Relaxed structures from a DFT study of SiCl3N(CH3)2 adsorbed on Ru/Si-terminated CsCl-type RuSi(110)

They can include metastable forms and reference structures, such as a clean host or a free molecule. Learned potentials proposed many of the starting structures, and made any amorphous part.

A slab (C2Cl3H6NRu32Si33), relaxed in rev-vdW-DF2 with the first 32 atoms held:
77
Lattice="10.1525 0 0 -3.3842 9.5719 0 0 0 25" pbc="T T F"
Ru 0.846 1.196 6
Si 3.384 1.196 6
Ru 5.922 1.196 6
Si 8.46 1.196 6
Si 0 3.59 6
Ru 2.538 3.59 6
Si 5.076 3.59 6
Ru 7.614 3.59 6
Ru -0.846 5.982 6
Si 1.692 5.982 6
Ru 4.23 5.982 6
Si 6.768 5.982 6
Si -1.692 8.375 6
Ru 0.846 8.375 6
Si 3.384 8.375 6
Ru 5.922 8.375 6
Si 0 0 8.072
Ru 2.538 0 8.072
Si 5.076 0 8.072
Ru 7.614 0 8.072
Ru -0.846 2.393 8.072
Si 1.692 2.393 8.072
Ru 4.23 2.393 8.072
Si 6.768 2.393 8.072
Si -1.692 4.786 8.072
Ru 0.846 4.786 8.072
Si 3.384 4.786 8.072
Ru 5.922 4.786 8.072
Ru -2.538 7.179 8.072
Si 0 7.179 8.072
Ru 2.538 7.179 8.072
Si 5.076 7.179 8.072
Ru 0.843 1.202 10.087
Ru 5.903 1.213 10.11
Ru 2.561 3.577 10.11
Ru 7.593 3.602 10.11
Ru -0.843 5.978 10.087
Ru 4.25 5.966 10.11
Ru 0.852 8.374 10.087
Ru 5.916 8.377 10.086
Si 3.384 1.195 10.191
Si 8.462 1.196 10.181
Si 0 3.591 10.179
Si 5.077 3.589 10.211
Si 1.689 5.985 10.184
Si 6.77 5.984 10.191
Si -1.692 8.375 10.164
Si 3.383 8.375 10.179
Ru 7.609 0.001 12.123
Ru 9.303 2.398 12.123
Ru 0.85 4.78 12.126
Ru -2.527 7.197 12.114
Ru 2.545 7.177 12.126
Ru -0.859 9.556 12.114
Si 1.66 2.372 12.239
Ru 4.226 2.382 12.192
Si 6.783 2.382 12.237
Si -1.662 4.807 12.24
Si 3.368 4.798 12.22
Ru 5.931 4.793 12.192
Si 5.085 7.216 12.24
Si 1.683 9.537 12.239
Si 10.147 0.004 12.284
Si 0.008 7.173 12.294
H 7.592 0.289 14.941
H 9.023 2.309 14.94
Cl 3.994 2.295 14.985
Cl 5.933 5.037 14.988
H 5.945 0.379 15.605
N 7.023 2.209 15.59
H 8.39 3.833 15.604
C 6.969 0.753 15.729
C 8.378 2.743 15.728
Si 5.66 3.172 15.845
H 7.353 0.433 16.715
H 8.807 2.488 16.715
Cl 5.164 3.521 17.811

A slab (C2Cl3H6NRu32Si33), relaxed in rev-vdW-DF2 with the first 32 atoms held:
77
Lattice="10.1525 0 0 -3.3842 9.5719 0 0 0 25" pbc="T T F"
Ru 0.846 1.196 6
Si 3.384 1.196 6
Ru 5.922 1.196 6
Si 8.46 1.196 6
Si 0 3.59 6
Ru 2.538 3.59 6
Si 5.076 3.59 6
Ru 7.614 3.59 6
Ru -0.846 5.982 6
Si 1.692 5.982 6
Ru 4.23 5.982 6
Si 6.768 5.982 6
Si -1.692 8.375 6
Ru 0.846 8.375 6
Si 3.384 8.375 6
Ru 5.922 8.375 6
Si 0 0 8.072
Ru 2.538 0 8.072
Si 5.076 0 8.072
Ru 7.614 0 8.072
Ru -0.846 2.393 8.072
Si 1.692 2.393 8.072
Ru 4.23 2.393 8.072
Si 6.768 2.393 8.072
Si -1.692 4.786 8.072
Ru 0.846 4.786 8.072
Si 3.384 4.786 8.072
Ru 5.922 4.786 8.072
Ru -2.538 7.179 8.072
Si 0 7.179 8.072
Ru 2.538 7.179 8.072
Si 5.076 7.179 8.072
Ru 0.865 1.18 10.11
Ru 5.925 1.191 10.087
Ru 2.532 3.591 10.086
Ru 7.62 3.588 10.087
Ru -0.865 5.999 10.111
Ru 4.227 5.988 10.086
Ru 0.824 8.388 10.111
Ru 5.944 8.363 10.11
Si 3.385 1.198 10.191
Si 8.457 1.199 10.185
Si -0.001 3.589 10.179
Si 5.077 3.589 10.164
Si 1.693 5.982 10.182
Si 6.767 5.981 10.191
Si -1.692 8.375 10.211
Si 3.384 8.377 10.179
Ru -0.839 2.391 12.126
Ru 4.242 2.411 12.114
Ru 0.841 4.787 12.124
Ru 5.909 4.769 12.114
Ru 2.535 7.184 12.124
Ru 4.234 9.566 12.126
Ru 2.546 0.008 12.192
Si 5.106 0.021 12.24
Si 10.135 0.012 12.219
Si 1.701 2.43 12.24
Si 8.451 4.751 12.24
Si 0.015 7.168 12.237
Si 5.044 7.158 12.24
Ru 7.61 7.168 12.192
Si 6.776 2.387 12.295
Si 3.379 4.79 12.285
Cl 2.544 0.255 14.987
H 0.834 5.081 14.953
H 2.256 7.093 14.955
Cl 7.375 7.087 14.989
H -0.823 5.168 15.596
N 0.252 7 15.591
H 1.621 8.625 15.6
C 0.2 5.544 15.732
C 1.608 7.535 15.734
Si -1.11 7.963 15.846
H 0.571 5.225 16.723
H 2.03 7.291 16.726
Cl -1.602 8.313 17.813

A slab (C2Cl3H6NRu32Si33), relaxed in rev-vdW-DF2 with the first 32 atoms held:
77
Lattice="10.1525 0 0 -3.3842 9.5719 0 0 0 25" pbc="T T F"
Ru 0.846 1.196 6
Si 3.384 1.196 6
Ru 5.922 1.196 6
Si 8.46 1.196 6
Si 0 3.59 6
Ru 2.538 3.59 6
Si 5.076 3.59 6
Ru 7.614 3.59 6
Ru -0.846 5.982 6
Si 1.692 5.982 6
Ru 4.23 5.982 6
Si 6.768 5.982 6
Si -1.692 8.375 6
Ru 0.846 8.375 6
Si 3.384 8.375 6
Ru 5.922 8.375 6
Si 0 0 8.072
Ru 2.538 0 8.072
Si 5.076 0 8.072
Ru 7.614 0 8.072
Ru -0.846 2.393 8.072
Si 1.692 2.393 8.072
Ru 4.23 2.393 8.072
Si 6.768 2.393 8.072
Si -1.692 4.786 8.072
Ru 0.846 4.786 8.072
Si 3.384 4.786 8.072
Ru 5.922 4.786 8.072
Ru -2.538 7.179 8.072
Si 0 7.179 8.072
Ru 2.538 7.179 8.072
Si 5.076 7.179 8.072
Ru 0.838 1.198 10.098
Ru 5.95 1.178 10.111
Ru 2.54 3.586 10.086
Ru 7.619 3.583 10.097
Ru -0.851 5.983 10.087
Ru 4.236 5.983 10.089
Ru 0.845 8.381 10.091
Ru 5.895 8.396 10.114
Si 3.385 1.195 10.18
Si 8.464 1.201 10.204
Si -0.002 3.59 10.185
Si 5.073 3.593 10.182
Si 1.691 5.982 10.169
Si 6.77 5.982 10.181
Si -1.688 8.373 10.185
Si 3.382 8.374 10.2
Ru 2.536 0.004 12.129
Ru 4.235 2.385 12.119
Ru 0.853 4.795 12.117
Ru 5.927 4.787 12.127
Ru 2.526 7.159 12.121
Ru 7.606 7.182 12.124
Si 0.021 0.001 12.218
Ru 7.609 0.003 12.208
Ru -0.838 2.406 12.155
Si 6.765 2.413 12.211
Si 5.068 7.148 12.238
Si 1.666 9.554 12.249
Si 1.711 2.414 12.251
Si -1.684 4.807 12.271
Si 3.384 4.774 12.29
Si -0.012 7.177 12.29
Cl 4.279 9.4 14.923
H 1.387 1.824 15.056
H 0.441 4.056 15.07
H 0.373 0.411 15.417
N -0.635 2.286 15.441
H -1.264 4.314 15.503
C 0.56 1.461 15.686
Cl 6.478 2.875 15.702
C -0.377 3.708 15.723
Si 8.039 1.595 15.961
H 0.874 1.511 16.745
H -0.079 3.864 16.777
Cl 8.086 1.011 17.935

A slab (C2Cl3H6NRu32Si33), relaxed in rev-vdW-DF2 with the first 32 atoms held:
77
Lattice="10.1525 0 0 -3.3842 9.5719 0 0 0 25" pbc="T T F"
Ru 0.846 1.196 6
Si 3.384 1.196 6
Ru 5.922 1.196 6
Si 8.46 1.196 6
Si 0 3.59 6
Ru 2.538 3.59 6
Si 5.076 3.59 6
Ru 7.614 3.59 6
Ru -0.846 5.982 6
Si 1.692 5.982 6
Ru 4.23 5.982 6
Si 6.768 5.982 6
Si -1.692 8.375 6
Ru 0.846 8.375 6
Si 3.384 8.375 6
Ru 5.922 8.375 6
Si 0 0 8.072
Ru 2.538 0 8.072
Si 5.076 0 8.072
Ru 7.614 0 8.072
Ru -0.846 2.393 8.072
Si 1.692 2.393 8.072
Ru 4.23 2.393 8.072
Si 6.768 2.393 8.072
Si -1.692 4.786 8.072
Ru 0.846 4.786 8.072
Si 3.384 4.786 8.072
Ru 5.922 4.786 8.072
Ru -2.538 7.179 8.072
Si 0 7.179 8.072
Ru 2.538 7.179 8.072
Si 5.076 7.179 8.072
Ru 0.847 1.191 10.09
Ru 5.95 1.178 10.113
Ru 2.541 3.588 10.084
Ru 7.61 3.588 10.092
Ru -0.849 5.986 10.085
Ru 4.236 5.983 10.092
Ru 0.847 8.38 10.09
Ru 5.892 8.397 10.115
Si 3.381 1.198 10.181
Si 8.46 1.199 10.202
Si 0.003 3.591 10.172
Si 5.076 3.59 10.182
Si 1.69 5.981 10.173
Si 6.77 5.981 10.182
Si -1.689 8.374 10.182
Si 3.382 8.374 10.202
Ru -0.829 2.41 12.121
Ru 4.234 2.392 12.119
Ru 0.844 4.787 12.116
Ru 5.925 4.783 12.132
Ru 2.525 7.155 12.123
Ru 7.607 7.187 12.121
Ru -0.844 9.568 12.129
Si 0.024 0.016 12.233
Ru 7.605 0.006 12.213
Si 5.072 7.149 12.229
Si 1.67 9.557 12.223
Si 1.704 2.404 12.287
Si 6.775 2.415 12.26
Si -1.688 4.804 12.263
Si 3.375 4.769 12.281
Si -0.012 7.169 12.296
Cl 4.393 9.37 14.916
H 6.124 4.484 14.99
H 8.497 3.941 15.126
H 4.911 3.349 15.627
H 9.017 2.35 15.722
N 6.918 2.677 15.715
Cl 4.631 0.602 15.794
C 5.922 3.744 15.788
C 8.292 3.162 15.878
Si 6.592 1.061 16.095
H 5.958 4.265 16.763
H 8.451 3.592 16.884
Cl 7.121 0.526 18.012

A slab (C2Cl3H6NRu32Si33), relaxed in rev-vdW-DF2 with the first 32 atoms held:
77
Lattice="10.1525 0 0 -3.3842 9.5719 0 0 0 25" pbc="T T F"
Ru 0.846 1.196 6
Si 3.384 1.196 6
Ru 5.922 1.196 6
Si 8.46 1.196 6
Si 0 3.59 6
Ru 2.538 3.59 6
Si 5.076 3.59 6
Ru 7.614 3.59 6
Ru -0.846 5.982 6
Si 1.692 5.982 6
Ru 4.23 5.982 6
Si 6.768 5.982 6
Si -1.692 8.375 6
Ru 0.846 8.375 6
Si 3.384 8.375 6
Ru 5.922 8.375 6
Si 0 0 8.072
Ru 2.538 0 8.072
Si 5.076 0 8.072
Ru 7.614 0 8.072
Ru -0.846 2.393 8.072
Si 1.692 2.393 8.072
Ru 4.23 2.393 8.072
Si 6.768 2.393 8.072
Si -1.692 4.786 8.072
Ru 0.846 4.786 8.072
Si 3.384 4.786 8.072
Ru 5.922 4.786 8.072
Ru -2.538 7.179 8.072
Si 0 7.179 8.072
Ru 2.538 7.179 8.072
Si 5.076 7.179 8.072
Ru 0.816 1.218 10.115
Ru 5.923 1.201 10.092
Ru 2.54 3.584 10.092
Ru 7.64 3.57 10.114
Ru -0.85 5.981 10.091
Ru 4.234 5.98 10.085
Ru 0.842 8.377 10.084
Ru 5.928 8.377 10.09
Si 3.385 1.195 10.182
Si 8.458 1.196 10.202
Si 0.001 3.591 10.202
Si 5.076 3.589 10.182
Si 1.693 5.984 10.173
Si 6.766 5.984 10.183
Si -1.691 8.373 10.181
Si 3.384 8.372 10.171
Ru 2.528 0.003 12.12
Ru 4.234 2.39 12.131
Ru 0.864 4.805 12.123
Ru 5.924 4.78 12.121
Ru -2.535 7.179 12.13
Ru 2.537 7.179 12.115
Ru 4.22 9.549 12.121
Si 1.719 2.406 12.227
Ru 9.297 2.4 12.212
Si -1.684 4.814 12.222
Si 6.76 9.545 12.235
Si 6.75 2.375 12.258
Si 3.397 4.797 12.285
Si 0.005 7.192 12.297
Si 5.071 7.162 12.285
Si 1.675 9.559 12.26
Cl -0.586 2.364 14.915
H 4.624 1.833 15.03
H 2.791 9.502 15.1
H 7.83 0.158 15.704
N 6.607 1.895 15.73
H 5.122 3.404 15.699
C 5.212 2.319 15.831
Cl 7.471 4.858 15.769
C 6.781 0.445 15.864
Si 7.92 2.897 16.094
H 4.774 2.035 16.805
H 6.465 0.092 16.863
Cl 8.642 2.687 18.011
